Relaxed surfaces of KPtFeO4 (P-1)

Miller indices refer to the conventional cell with roughly a = 5.3 Å, b = 6.1 Å, c = 6.6 Å, alpha = 76.5°, beta = 82.3°, gamma = 89.9°. A slab's termination, or an adsorbate's site, needn't be the most stable one. Unless it was free, the lattice is the bulk crystal's, which may come from another functional.

A (001) slab (8 Fe, 8 K, 32 O and 8 Pt atoms), relaxed in r2SCAN+U:
56
Lattice="5.2941 0 0 -0.0565 12.194 0 0 0 28.0834" pbc="T T F"
K -0.012 6.027 8.053
K -0.04 12.124 8.053
O 0.912 1.504 9.836
O 3.572 3.081 9.841
O 0.884 7.601 9.836
O 3.544 9.178 9.841
O 0.897 4.582 9.895
O 3.537 6.087 9.879
O 0.868 10.679 9.895
O 3.509 12.184 9.879
Fe 1.813 2.997 10.836
Fe 1.785 9.094 10.836
Pt 1.813 0.019 10.897
Fe 4.443 1.61 10.86
Pt 4.433 4.566 10.907
Pt 1.785 6.116 10.897
Fe 4.415 7.707 10.861
Pt 4.405 10.663 10.907
O 0.056 0.013 11.912
O 2.694 1.533 11.9
O 0.038 3.06 11.928
O 2.675 4.587 11.895
O 0.028 6.11 11.912
O 2.666 7.629 11.9
O 0.01 9.157 11.928
O 2.647 10.684 11.895
K 1.042 4.582 13.984
K 1.014 10.679 13.984
K 4.223 1.515 14.1
K 4.195 7.612 14.1
O 2.591 1.51 16.188
O 5.228 3.037 16.155
O 2.572 4.564 16.184
O 5.21 6.084 16.171
O 2.563 7.607 16.188
O 5.2 9.134 16.155
O 2.544 10.661 16.184
O 5.182 12.181 16.171
Pt 0.833 1.531 17.177
Fe 3.453 3.1 17.248
Fe 0.822 4.487 17.223
Pt 3.453 6.078 17.186
Pt 0.805 7.628 17.177
Fe 3.425 9.197 17.248
Fe 0.794 10.584 17.223
Pt 3.425 12.175 17.187
O 1.729 0.01 18.205
O 4.369 1.515 18.188
O 1.694 3.016 18.242
O 4.354 4.593 18.248
O 1.701 6.107 18.205
O 4.341 7.612 18.188
O 1.666 9.113 18.242
O 4.325 10.69 18.248
K 5.278 0.07 20.031
K 5.25 6.167 20.031
